Relaxed point defects in SrBi4Te7 (P-3m1)

Each is one defect in a periodic cell, named by the atoms that it adds and removes. Nearby atoms may have rearranged, and its site needn't be the most stable one. Unless it was free, the lattice is the bulk crystal's, which may come from another functional.

One Te vacancy (Bi28Sr7Te48, charge +2), relaxed in r2SCAN+rVV10:
83
Lattice="8.889 7.6981 0 11.1112 -3.849 0 -4.4445 0 -24.8262" pbc="T T T"
Sr 6.664 -3.848 -24.812
Sr -0.003 0.002 -24.813
Sr 4.444 0.001 -24.811
Sr 8.888 0.002 -24.81
Sr 2.225 3.845 -24.811
Sr 11.112 3.847 -24.813
Sr 6.671 3.853 -24.813
Te 4.44 -2.561 -22.746
Te -2.228 1.287 -22.749
Te 2.217 1.284 -22.746
Te 6.66 1.29 -22.745
Te 11.109 1.284 -22.748
Te 4.445 5.136 -22.749
Te 8.892 5.138 -22.748
Bi 2.217 -1.291 -20.726
Bi 6.665 -1.284 -20.732
Bi 0.001 2.56 -20.729
Bi 4.44 2.564 -20.73
Bi 8.888 2.565 -20.732
Bi 13.33 2.558 -20.733
Bi 6.667 6.41 -20.733
Te 8.883 -0.012 -19.051
Te 15.548 3.827 -19.05
Te -0.008 -0.019 -19.042
Te 4.438 -0.011 -19.046
Te 2.213 3.83 -19.046
Te 6.664 3.839 -19.049
Te 11.106 3.831 -19.046
Te 4.49 -2.556 -16.175
Te 8.892 -2.488 -16.186
Te 2.222 1.301 -16.153
Te 6.636 1.298 -16.196
Te 11.123 1.305 -16.166
Te 4.444 5.134 -16.159
Te 8.891 5.162 -16.162
Bi 8.828 2.52 -14.575
Bi 6.635 6.508 -14.561
Bi 2.312 -1.301 -14.549
Bi 11.108 -1.223 -14.452
Bi 6.674 -1.266 -14.438
Bi 4.396 2.548 -14.444
Bi 13.38 2.538 -14.446
Te -0.03 -0.006 -12.369
Te 4.441 0.001 -12.425
Te 8.901 0.009 -12.428
Te 6.686 3.848 -12.372
Te 15.56 3.848 -12.442
Te 2.222 3.851 -12.421
Te 11.129 3.869 -12.354
Bi 6.665 1.52 -10.556
Bi 9.116 -2.685 -10.532
Bi 13.12 4.995 -10.519
Bi 2.306 1.293 -10.358
Bi 4.4 5.194 -10.364
Bi 11.09 1.206 -10.346
Bi 8.891 5.119 -10.265
Te 11.134 -1.354 -8.687
Te 2.24 -1.308 -8.667
Te 8.873 2.525 -8.679
Te 4.473 2.597 -8.704
Te 13.282 2.554 -8.682
Te 6.662 6.42 -8.677
Te 4.476 0.008 -5.775
Te 8.868 0.003 -5.772
Te 13.339 0.017 -5.762
Te 6.675 3.87 -5.753
Te 15.561 3.901 -5.775
Te 0.01 0.014 -5.748
Te 11.114 3.867 -5.748
Bi 8.887 -2.559 -4.068
Bi 2.234 1.282 -4.079
Bi 6.668 1.287 -4.067
Bi 11.105 1.283 -4.081
Bi 15.559 1.302 -4.083
Bi 8.889 5.136 -4.066
Bi 13.338 5.144 -4.069
Te 6.669 -1.285 -2.041
Te 11.12 -1.286 -2.044
Te 4.445 2.573 -2.045
Te 8.898 2.562 -2.04
Te 13.332 2.561 -2.05
Te 17.778 2.557 -2.042
Te 11.111 6.416 -2.043

One Te vacancy (Bi28Sr7Te48, charge -1, atomic moments summing to 0.7 μB), relaxed in r2SCAN+rVV10:
83
Lattice="8.889 7.6981 0 11.1112 -3.849 0 -4.4445 0 -24.8262" pbc="T T T"
Te 4.439 -2.564 -22.784
Te -2.23 1.287 -22.782
Te 2.221 1.283 -22.783
Te 6.66 1.287 -22.783
Te 11.109 1.285 -22.785
Te 4.438 5.128 -22.784
Te 8.886 5.136 -22.785
Bi 2.222 -1.289 -20.723
Bi 6.665 -1.29 -20.719
Bi -0.005 2.557 -20.723
Bi 4.444 2.556 -20.72
Bi 8.889 2.559 -20.727
Bi 13.331 2.562 -20.726
Bi 6.663 6.402 -20.729
Te -0.013 -0.025 -19.047
Te 4.435 -0.023 -19.037
Te 8.883 -0.018 -19.042
Te 2.213 3.83 -19.048
Te 6.663 3.825 -19.043
Te 11.104 3.829 -19.045
Te 15.553 3.826 -19.048
Te 8.895 -2.565 -16.118
Te 2.212 1.304 -16.131
Te 6.669 1.293 -16.116
Te 11.134 1.328 -16.125
Te 13.324 5.14 -16.119
Te 4.446 5.154 -16.111
Te 8.872 5.152 -16.099
Bi 11.115 -1.289 -14.463
Bi 6.66 -1.289 -14.447
Bi 2.166 -1.238 -14.399
Bi 4.491 2.552 -14.434
Bi 8.977 2.627 -14.384
Bi 13.351 2.601 -14.425
Bi 6.633 6.385 -14.341
Te -0.025 0.037 -12.417
Te 4.457 -0.017 -12.429
Te 8.898 -0.002 -12.449
Te 2.229 3.839 -12.415
Te 6.656 3.803 -12.421
Te 11.106 3.877 -12.407
Te 15.557 3.874 -12.41
Bi 2.257 1.277 -10.424
Bi 11.146 1.3 -10.413
Bi 4.48 5.121 -10.408
Bi 8.846 5.143 -10.42
Bi 8.77 -2.337 -10.32
Bi 6.763 0.978 -10.346
Bi 13.414 5.213 -10.252
Te 4.515 2.478 -8.764
Te 8.871 2.516 -8.756
Te 6.645 6.501 -8.757
Te 11.118 -1.28 -8.74
Te 13.343 2.564 -8.724
Te 11.086 6.385 -8.729
Te 0.002 0.021 -5.768
Te 4.469 0.007 -5.792
Te 8.864 0.003 -5.798
Te 13.345 0.014 -5.789
Te 6.668 3.877 -5.788
Te 11.11 3.865 -5.78
Te 15.557 3.908 -5.795
Bi 8.881 -2.552 -4.101
Bi 2.228 1.288 -4.111
Bi 6.668 1.29 -4.111
Bi 11.109 1.281 -4.122
Bi 15.556 1.299 -4.119
Bi 8.885 5.135 -4.1
Bi 13.332 5.146 -4.105
Te 11.123 -1.292 -2.055
Te 4.445 2.578 -2.058
Te 13.323 2.56 -2.063
Te 6.66 -1.281 -2.048
Te 8.897 2.555 -2.05
Te 17.773 2.563 -2.049
Te 11.108 6.419 -2.045
Sr 4.44 0.008 -0.002
Sr 8.892 -0.004 -0.004
Sr 13.332 0.002 -0.003
Sr 6.667 3.845 -0.005
Sr 15.549 3.847 -0.004
Sr 19.995 3.847 0
Sr 11.111 3.851 -0.003

One Sr vacancy (Bi28Sr6Te49, charge -2), relaxed in r2SCAN+rVV10:
83
Lattice="8.889 7.6981 0 11.1112 -3.849 0 -4.4445 0 -24.8262" pbc="T T T"
Te 2.217 1.283 -22.826
Te 6.664 1.302 -22.805
Te 11.101 1.278 -22.801
Te 8.901 5.131 -22.802
Te 4.477 -2.577 -22.731
Te -2.256 1.267 -22.738
Te 4.436 5.184 -22.746
Bi 2.32 -1.315 -20.807
Bi 6.639 -1.283 -20.752
Bi -0.076 2.487 -20.809
Bi 13.342 2.537 -20.755
Bi 8.889 2.563 -20.752
Bi 4.411 2.668 -20.825
Bi 6.678 6.43 -20.76
Te -0.016 -0.008 -19.071
Te 4.432 -0.011 -19.076
Te 8.889 -0.011 -19.08
Te 2.227 3.831 -19.072
Te 6.66 3.82 -19.084
Te 11.098 3.835 -19.075
Te 15.548 3.832 -19.071
Te 8.888 -2.542 -16.135
Te 2.226 1.304 -16.138
Te 6.668 1.306 -16.135
Te 11.119 1.306 -16.134
Te 4.451 5.16 -16.138
Te 8.886 5.158 -16.137
Te 13.335 5.152 -16.135
Bi 2.218 -1.278 -14.442
Bi 6.666 -1.277 -14.44
Bi 11.108 -1.279 -14.442
Bi 4.439 2.574 -14.443
Bi 8.887 2.573 -14.443
Bi 13.332 2.575 -14.437
Bi 6.657 6.42 -14.439
Te 0.002 0.001 -12.415
Te 4.442 0.005 -12.414
Te 8.887 -0.002 -12.412
Te 2.222 3.849 -12.414
Te 11.113 3.844 -12.413
Te 15.553 3.849 -12.412
Te 6.667 3.851 -12.415
Bi 8.899 -2.571 -10.388
Bi 2.223 1.274 -10.391
Bi 6.669 1.276 -10.385
Bi 11.116 1.275 -10.386
Bi 4.447 5.128 -10.386
Bi 8.889 5.127 -10.388
Bi 13.337 5.127 -10.385
Te 2.22 -1.303 -8.692
Te 6.669 -1.308 -8.691
Te 11.104 -1.31 -8.69
Te 4.437 2.543 -8.693
Te 8.888 2.544 -8.693
Te 13.329 2.545 -8.689
Te 6.667 6.391 -8.693
Te 0.008 0.017 -5.756
Te 4.458 0.014 -5.752
Te 13.328 0.02 -5.757
Te 11.124 3.86 -5.754
Te 15.572 3.856 -5.758
Te 8.897 0.026 -5.746
Te 6.664 3.862 -5.749
Bi 8.877 -2.582 -4.069
Bi 2.213 1.313 -4.076
Bi 6.668 1.286 -4.078
Bi 8.917 5.131 -4.076
Bi 11.144 1.182 -4.006
Bi 15.631 1.362 -4.02
Bi 13.236 5.163 -4.023
Te 11.119 -1.334 -2.087
Te 17.811 2.582 -2.093
Te 11.08 6.426 -2.1
Te 6.654 -1.282 -2.029
Te 8.891 2.547 -2.026
Te 4.453 2.57 -2.031
Te 13.339 2.566 -2.006
Sr 8.924 -0.068 -0.005
Sr 13.295 -0.059 -0.001
Sr 4.368 0.003 -0.006
Sr 15.632 3.847 0.001
Sr 6.703 3.908 -0.005
Sr 11.076 3.915 -0.001

One Bi vacancy (Bi27Sr7Te49, charge -3), relaxed in r2SCAN+rVV10:
83
Lattice="8.889 7.6981 0 11.1112 -3.849 0 -4.4445 0 -24.8262" pbc="T T T"
Sr 6.668 -3.845 -24.816
Sr 0.001 0.004 -24.817
Sr 4.442 -0.004 -24.815
Sr 8.888 0.003 -24.815
Sr 2.225 3.848 -24.81
Sr 6.667 3.85 -24.815
Sr 11.11 3.844 -24.816
Te 4.44 -2.57 -22.791
Te -2.223 1.291 -22.788
Te 2.221 1.283 -22.78
Te 6.657 1.288 -22.79
Te 11.109 1.285 -22.781
Te 4.445 5.143 -22.785
Te 8.889 5.14 -22.788
Bi 2.202 -1.283 -20.693
Bi 6.661 -1.289 -20.717
Bi -0.007 2.55 -20.705
Bi 4.456 2.559 -20.703
Bi 8.896 2.57 -20.692
Bi 13.324 2.569 -20.702
Bi 6.667 6.396 -20.693
Te -0.006 -0.019 -19.011
Te 4.442 -0.024 -19.026
Te 8.877 -0.026 -19.031
Te 2.215 3.825 -19.034
Te 6.661 3.832 -19.01
Te 11.098 3.829 -19.013
Te 15.547 3.835 -19.026
Te 4.477 -2.55 -16.096
Te 8.88 -2.518 -16.096
Te 2.273 1.28 -16.117
Te 6.656 1.267 -16.104
Te 11.076 1.267 -16.118
Te 4.44 5.19 -16.124
Te 8.883 5.155 -16.108
Bi 2.313 -1.354 -14.484
Bi 11.038 -1.34 -14.474
Bi 4.524 2.532 -14.483
Bi 8.78 2.516 -14.488
Bi 13.315 2.664 -14.49
Bi 6.675 6.538 -14.488
Te -0.008 -0.006 -12.406
Te 4.455 -0.001 -12.404
Te 8.901 -0.019 -12.402
Te 2.228 3.846 -12.377
Te 6.68 3.846 -12.408
Te 11.123 3.849 -12.403
Te 15.539 3.866 -12.401
Bi 11.058 1.175 -10.483
Bi 2.34 1.262 -10.49
Bi 4.4 5.23 -10.502
Bi 8.91 -2.569 -10.425
Bi 6.655 1.293 -10.436
Bi 8.896 5.12 -10.398
Bi 13.341 5.104 -10.421
Te 6.668 -1.295 -8.723
Te 11.094 -1.311 -8.71
Te 4.455 2.534 -8.721
Te 8.878 2.538 -8.716
Te 13.344 2.55 -8.716
Te 6.676 6.394 -8.715
Te 11.111 6.383 -8.712
Te 0.008 0.025 -5.779
Te 4.449 0.017 -5.785
Te 8.891 0.022 -5.786
Te 13.343 0.019 -5.793
Te 6.672 3.87 -5.784
Te 11.118 3.867 -5.791
Te 15.568 3.871 -5.789
Bi 8.886 -2.557 -4.104
Bi 2.228 1.292 -4.103
Bi 6.67 1.289 -4.106
Bi 11.114 1.288 -4.109
Bi 15.557 1.291 -4.107
Bi 8.893 5.139 -4.107
Bi 13.337 5.14 -4.108
Te 6.665 -1.292 -2.031
Te 11.117 -1.283 -2.032
Te 4.449 2.568 -2.03
Te 8.892 2.56 -2.031
Te 13.335 2.562 -2.034
Te 17.783 2.559 -2.032
Te 11.113 6.411 -2.032

One Bi vacancy (Bi27Sr7Te49, charge -2, atomic moments summing to 0.6 μB), relaxed in r2SCAN+rVV10:
83
Lattice="8.889 7.6981 0 11.1112 -3.849 0 -4.4445 0 -24.8262" pbc="T T T"
Sr -0.001 -0.002 -24.799
Sr 4.449 -0.003 -24.8
Sr 8.888 -0.002 -24.8
Sr 2.223 3.847 -24.796
Sr 6.668 3.848 -24.799
Sr 11.111 3.846 -24.799
Sr 15.555 3.849 -24.802
Te 4.447 -2.568 -22.759
Te -2.225 1.281 -22.759
Te 2.225 1.278 -22.75
Te 6.665 1.286 -22.753
Te 11.107 1.283 -22.751
Te 4.445 5.135 -22.748
Te 8.884 5.128 -22.749
Bi 2.205 -1.284 -20.673
Bi 6.665 -1.29 -20.693
Bi -0.005 2.552 -20.692
Bi 4.447 2.558 -20.689
Bi 8.902 2.561 -20.661
Bi 13.329 2.569 -20.688
Bi 6.672 6.396 -20.657
Te -0.005 -0.02 -18.988
Te 4.441 -0.023 -19.014
Te 8.887 -0.03 -19.012
Te 2.213 3.83 -19.021
Te 6.667 3.819 -18.979
Te 11.117 3.837 -18.985
Te 15.549 3.831 -19.005
Te 6.654 1.307 -16.167
Te 8.896 -2.53 -16.133
Te 2.266 1.281 -16.14
Te 11.081 1.267 -16.143
Te 8.871 5.141 -16.133
Te 4.439 5.178 -16.145
Te 13.339 5.154 -16.136
Bi 2.274 -1.344 -14.496
Bi 11.05 -1.336 -14.498
Bi 4.498 2.534 -14.48
Bi 8.812 2.513 -14.482
Bi 13.328 2.652 -14.497
Bi 6.665 6.525 -14.497
Te 15.538 3.874 -12.451
Te -0.008 -0.01 -12.438
Te 4.45 -0.001 -12.444
Te 8.9 -0.014 -12.434
Te 6.68 3.847 -12.442
Te 11.115 3.846 -12.444
Te 2.23 3.851 -12.423
Bi 11.049 1.181 -10.502
Bi 2.342 1.258 -10.512
Bi 6.655 1.291 -10.462
Bi 4.406 5.229 -10.523
Bi 8.911 -2.563 -10.44
Bi 8.895 5.121 -10.419
Bi 13.344 5.106 -10.437
Te 4.455 2.543 -8.751
Te 2.227 -1.313 -8.735
Te 6.664 -1.294 -8.746
Te 11.094 -1.308 -8.738
Te 8.876 2.536 -8.743
Te 13.346 2.552 -8.743
Te 6.673 6.399 -8.742
Te 0.006 0.025 -5.77
Te 4.452 0.022 -5.777
Te 8.889 0.024 -5.777
Te 13.34 0.021 -5.783
Te 6.671 3.871 -5.775
Te 11.12 3.868 -5.779
Te 15.567 3.872 -5.777
Bi 8.886 -2.555 -4.091
Bi 2.228 1.292 -4.093
Bi 6.671 1.291 -4.091
Bi 11.114 1.289 -4.096
Bi 15.557 1.291 -4.095
Bi 8.892 5.14 -4.095
Bi 13.338 5.143 -4.095
Te 6.667 -1.286 -2.016
Te 11.116 -1.285 -2.023
Te 4.448 2.566 -2.018
Te 8.891 2.561 -2.019
Te 13.336 2.563 -2.022
Te 17.782 2.559 -2.021
Te 11.113 6.412 -2.02

One interstitial Te atom (Bi28Sr7Te50, charge -2), relaxed in r2SCAN+rVV10:
85
Lattice="8.889 7.6981 0 11.1112 -3.849 0 -4.4445 0 -24.8262" pbc="T T T"
Te 4.453 -2.61 -23.096
Te 6.715 1.279 -23.052
Te 4.446 5.075 -23.048
Te 8.849 5.117 -23.044
Te -2.228 1.278 -22.902
Te 2.209 1.25 -22.898
Te 11.131 1.252 -22.89
Bi 2.236 -1.432 -21.006
Bi 6.565 -1.264 -20.994
Bi 4.508 2.54 -20.983
Bi 8.857 2.578 -20.957
Bi 13.425 2.57 -20.973
Bi 6.639 6.346 -20.977
Bi 0.004 2.524 -20.49
Te 0.028 -0.376 -19.321
Te 4.344 -0.047 -19.285
Te 8.568 0.123 -19.299
Te 11.16 3.718 -19.271
Te 6.649 3.834 -19.252
Te 2.519 3.94 -19.294
Te 15.602 3.884 -19.267
Te -0.046 2.544 -17.592
Te 8.749 -2.569 -15.853
Te 2.361 1.293 -15.859
Te 6.732 1.317 -15.896
Te 4.415 5.121 -15.908
Te 8.856 5.249 -15.92
Te 13.338 5.163 -15.937
Te 11.097 1.472 -15.838
Bi 2.254 -1.262 -14.235
Bi 6.605 -1.284 -14.196
Bi 11.102 -1.237 -14.19
Bi 4.534 2.519 -14.194
Bi 13.341 2.636 -14.212
Bi 8.897 2.72 -14.207
Bi 6.561 6.423 -14.215
Te 8.907 0.022 -12.26
Te 13.316 0.003 -12.255
Te -0.003 0.05 -12.252
Te 11.138 3.875 -12.166
Te 15.558 3.889 -12.152
Te 4.396 0.007 -12.146
Te 6.668 3.887 -12.113
Bi 8.902 -2.523 -10.242
Bi 2.211 1.282 -10.234
Bi 6.68 1.309 -10.219
Bi 11.131 1.297 -10.24
Bi 4.452 5.143 -10.196
Bi 8.872 5.145 -10.238
Bi 13.326 5.149 -10.162
Te 2.203 -1.27 -8.519
Te 6.688 -1.279 -8.521
Te 11.101 -1.264 -8.528
Te 4.448 2.533 -8.537
Te 13.317 2.546 -8.504
Te 8.898 2.576 -8.547
Te 6.659 6.43 -8.548
Te 4.447 -0.006 -5.852
Te 6.678 3.845 -5.851
Te -0.006 0.019 -5.845
Te 8.891 -0.007 -5.844
Te 13.343 0.006 -5.846
Te 11.119 3.858 -5.843
Te 15.57 3.857 -5.845
Bi 8.888 -2.574 -4.154
Bi 2.219 1.281 -4.183
Bi 6.665 1.257 -4.183
Bi 11.11 1.269 -4.181
Bi 15.573 1.277 -4.186
Bi 8.887 5.129 -4.185
Bi 13.34 5.121 -4.177
Te 6.652 -1.302 -2.154
Te 11.12 -1.285 -2.158
Te 4.447 2.539 -2.18
Te 13.347 2.511 -2.182
Te 17.786 2.527 -2.159
Te 8.864 2.553 -2.185
Te 11.136 6.407 -2.187
Sr 11.111 3.823 -0.212
Sr 0.049 -0.018 -0.147
Sr 4.439 0.02 -0.096
Sr 8.866 0.008 -0.131
Sr 13.385 -0.046 -0.101
Sr 6.631 3.798 -0.1
Sr 15.54 3.783 -0.136

One interstitial Te atom (Bi28Sr7Te50, charge -1, atomic moments summing to 0.7 μB), loosely relaxed in r2SCAN+rVV10:
85
Lattice="8.889 7.6981 0 11.1112 -3.849 0 -4.4445 0 -24.8262" pbc="T T T"
Te 4.341 -2.659 -23.041
Te 6.655 1.235 -23.004
Te 4.363 5.034 -23.01
Te 8.797 5.064 -22.976
Te -2.302 1.219 -22.885
Te 2.158 1.21 -22.866
Te 11.075 1.2 -22.867
Bi 2.145 -1.437 -20.953
Bi 6.468 -1.341 -20.971
Bi 4.461 2.459 -20.948
Bi 8.821 2.509 -20.92
Bi 13.323 2.538 -20.936
Bi 6.54 6.269 -20.948
Bi -0.154 2.438 -20.604
Te -0.12 -0.36 -19.299
Te 8.494 -0.01 -19.294
Te 4.291 -0.094 -19.239
Te 11.085 3.701 -19.223
Te 6.611 3.761 -19.226
Te 15.521 3.835 -19.246
Te 2.568 3.951 -19.202
Te 0.207 2.754 -17.744
Te 4.51 -2.499 -15.973
Te 8.945 -2.46 -15.964
Te 8.934 5.249 -15.951
Te 6.769 1.389 -15.945
Te 4.463 5.186 -15.947
Te 2.438 1.291 -15.83
Te 11.149 1.561 -15.799
Bi 6.711 -1.208 -14.299
Bi 6.668 6.489 -14.3
Bi 2.323 -1.248 -14.228
Bi 11.192 -1.179 -14.178
Bi 4.582 2.604 -14.217
Bi 13.425 2.696 -14.216
Bi 8.924 2.754 -14.193
Te 0.046 0.072 -12.287
Te 8.957 0.051 -12.284
Te 13.38 0.056 -12.259
Te 4.502 0.031 -12.228
Te 11.172 3.9 -12.181
Te 15.639 3.943 -12.206
Te 6.705 3.974 -12.164
Bi 8.953 -2.49 -10.261
Bi 2.271 1.328 -10.261
Bi 11.174 1.333 -10.246
Bi 6.718 1.352 -10.24
Bi 4.499 5.214 -10.227
Bi 8.936 5.188 -10.233
Bi 13.392 5.185 -10.211
Te 11.167 -1.256 -8.555
Te 2.264 -1.24 -8.55
Te 6.724 -1.237 -8.555
Te 4.488 2.587 -8.57
Te 8.923 2.598 -8.558
Te 6.695 6.469 -8.557
Te 13.358 2.588 -8.526
Te -0.022 -0.009 -5.83
Te 4.428 -0.018 -5.835
Te 8.875 -0.026 -5.83
Te 13.328 -0.008 -5.837
Te 6.661 3.833 -5.835
Te 11.093 3.844 -5.837
Te 15.549 3.837 -5.831
Bi 6.644 1.24 -4.168
Bi 2.197 1.257 -4.17
Bi 11.086 1.251 -4.171
Bi 15.547 1.255 -4.167
Bi 8.867 5.104 -4.163
Bi 13.313 5.099 -4.164
Bi 8.867 -2.6 -4.145
Te 4.413 2.505 -2.158
Te 8.839 2.518 -2.16
Te 13.298 2.486 -2.164
Te 11.102 6.384 -2.157
Te 6.623 -1.337 -2.136
Te 11.09 -1.315 -2.143
Te 17.752 2.502 -2.143
Sr 11.06 3.795 -0.171
Sr 13.331 -0.081 -0.086
Sr 4.4 -0.029 -0.073
Sr 8.825 -0.038 -0.111
Sr 15.477 3.741 -0.127
Sr 6.587 3.76 -0.093
Sr 8.864 7.643 -0.123

One interstitial Sr atom (Bi28Sr8Te49, charge +2), loosely relaxed in r2SCAN+rVV10:
85
Lattice="8.889 7.6981 0 11.1112 -3.849 0 -4.4445 0 -24.8262" pbc="T T T"
Te 4.441 -2.573 -22.912
Te -2.245 1.266 -22.899
Te 2.238 1.266 -22.9
Te 6.69 1.263 -22.879
Te 11.107 1.305 -22.899
Te 4.421 5.12 -22.879
Te 8.889 5.154 -22.877
Bi -0.002 2.56 -21.154
Bi 2.286 -1.325 -20.854
Bi 6.603 -1.34 -20.863
Bi 4.546 2.488 -20.887
Bi 13.323 2.622 -20.86
Bi 8.898 2.664 -20.882
Bi 6.563 6.357 -20.876
Te -0.013 -0.111 -19.312
Te 8.804 0.036 -19.322
Te 2.306 3.861 -19.327
Te 6.659 3.821 -19.164
Te 4.451 -0.038 -19.145
Te 11.113 3.842 -19.148
Te 15.531 3.823 -19.146
Sr -0.003 2.567 -17.534
Te 6.671 1.317 -16.016
Te 4.466 5.146 -16.012
Te 8.886 5.145 -16.011
Te 13.335 5.163 -15.994
Te 11.118 1.444 -15.859
Te 8.757 -2.598 -15.844
Te 2.344 1.226 -15.842
Bi 2.206 -1.38 -14.272
Bi 6.567 -1.209 -14.263
Bi 4.515 2.617 -14.28
Bi 8.815 2.611 -14.284
Bi 13.432 2.618 -14.282
Bi 6.676 6.353 -14.284
Bi 11.103 -1.277 -13.969
Te -0.003 -0.022 -12.282
Te 4.417 0.019 -12.28
Te 8.872 0.02 -12.278
Te 13.351 0.012 -12.28
Te 11.111 3.819 -12.286
Te 6.667 3.862 -12.263
Te 15.579 3.861 -12.28
Bi 11.117 1.273 -10.25
Bi 13.336 5.133 -10.303
Bi 8.895 -2.563 -10.248
Bi 2.223 1.286 -10.246
Bi 6.627 1.278 -10.227
Bi 8.927 5.091 -10.22
Bi 4.466 5.173 -10.227
Te 2.23 -1.304 -8.58
Te 6.653 -1.301 -8.581
Te 11.11 -1.31 -8.568
Te 8.885 2.527 -8.562
Te 4.433 2.559 -8.562
Te 13.326 2.561 -8.589
Te 6.68 6.404 -8.563
Te 0.005 0.009 -5.843
Te 4.456 0.009 -5.836
Te 8.891 0.009 -5.832
Te 13.337 0.009 -5.833
Te 6.668 3.862 -5.83
Te 11.118 3.863 -5.833
Te 15.562 3.861 -5.836
Bi 8.889 -2.572 -4.166
Bi 2.224 1.275 -4.166
Bi 6.668 1.284 -4.16
Bi 11.108 1.279 -4.165
Bi 15.549 1.284 -4.162
Bi 8.89 5.133 -4.164
Bi 13.334 5.131 -4.165
Te 6.675 -1.288 -2.139
Te 11.114 -1.304 -2.142
Te 4.448 2.558 -2.138
Te 8.901 2.563 -2.136
Te 13.324 2.554 -2.137
Te 17.769 2.553 -2.135
Te 11.115 6.398 -2.138
Sr 4.445 -0.009 -0.126
Sr 8.908 -0.002 -0.13
Sr 13.331 -0.012 -0.128
Sr 6.669 3.839 -0.123
Sr 11.113 3.842 -0.092
Sr 15.537 3.856 -0.132
Sr 8.883 7.67 -0.133

One interstitial Bi atom (Bi29Sr7Te49, charge +3), relaxed in r2SCAN+rVV10:
85
Lattice="8.889 7.6981 0 11.1112 -3.849 0 -4.4445 0 -24.8262" pbc="T T T"
Te -2.261 1.267 -22.976
Te 2.255 1.267 -22.978
Te 11.106 1.314 -22.978
Te 4.442 -2.565 -22.928
Te 6.679 1.266 -22.924
Te 4.428 5.136 -22.925
Te 8.894 5.165 -22.921
Bi -0.003 2.561 -21.236
Bi 4.563 2.475 -20.95
Bi 8.919 2.697 -20.953
Bi 6.62 -1.362 -20.906
Bi 2.298 -1.288 -20.902
Bi 13.293 2.623 -20.914
Bi 6.537 6.37 -20.938
Te 8.874 0.012 -19.365
Te 2.241 3.823 -19.374
Te -0.022 -0.031 -19.344
Te 4.467 -0.034 -19.191
Te 6.669 3.83 -19.223
Te 15.509 3.808 -19.189
Te 11.11 3.871 -19.196
Bi 0.003 2.577 -17.593
Te 6.62 1.33 -16.123
Te 8.893 5.106 -16.118
Te 4.485 5.174 -16.121
Te 13.328 5.159 -16.084
Te 8.858 -2.534 -15.954
Te 2.241 1.267 -15.954
Te 11.122 1.336 -15.98
Bi 8.78 2.568 -14.382
Bi 13.47 2.613 -14.361
Bi 4.486 2.665 -14.371
Bi 6.719 6.34 -14.379
Bi 2.179 -1.425 -14.343
Bi 6.539 -1.172 -14.35
Bi 11.104 -1.281 -14.022
Te 4.42 0.024 -12.402
Te 11.1 3.814 -12.399
Te 6.663 3.859 -12.408
Te 15.568 3.86 -12.403
Te -0.009 -0.035 -12.344
Te 8.852 0.021 -12.343
Te 13.361 0.031 -12.342
Bi 13.33 5.131 -10.389
Bi 8.896 -2.57 -10.305
Bi 2.221 1.296 -10.31
Bi 6.625 1.262 -10.289
Bi 11.105 1.266 -10.31
Bi 8.938 5.091 -10.277
Bi 4.454 5.179 -10.289
Te 2.236 -1.302 -8.654
Te 6.635 -1.312 -8.656
Te 13.33 2.57 -8.661
Te 11.106 -1.313 -8.624
Te 8.874 2.514 -8.627
Te 4.428 2.569 -8.633
Te 6.693 6.396 -8.63
Te 0.005 0.011 -5.905
Te 4.452 0.019 -5.909
Te 8.887 0.016 -5.906
Te 13.334 0.015 -5.905
Te 6.671 3.868 -5.901
Te 11.115 3.866 -5.907
Te 15.557 3.863 -5.909
Bi 8.885 -2.569 -4.245
Bi 2.226 1.28 -4.239
Bi 6.666 1.289 -4.235
Bi 11.106 1.287 -4.238
Bi 15.549 1.283 -4.241
Bi 8.892 5.132 -4.235
Bi 13.334 5.133 -4.242
Te 6.676 -1.287 -2.216
Te 11.113 -1.3 -2.22
Te 4.445 2.559 -2.207
Te 8.901 2.567 -2.208
Te 13.325 2.567 -2.216
Te 17.77 2.557 -2.222
Te 11.116 6.399 -2.214
Sr 4.444 -0.006 -0.207
Sr 8.91 -0.004 -0.217
Sr 13.325 -0.001 -0.215
Sr 6.672 3.85 -0.206
Sr 11.115 3.849 -0.168
Sr 15.54 3.863 -0.216
Sr 8.879 7.673 -0.221
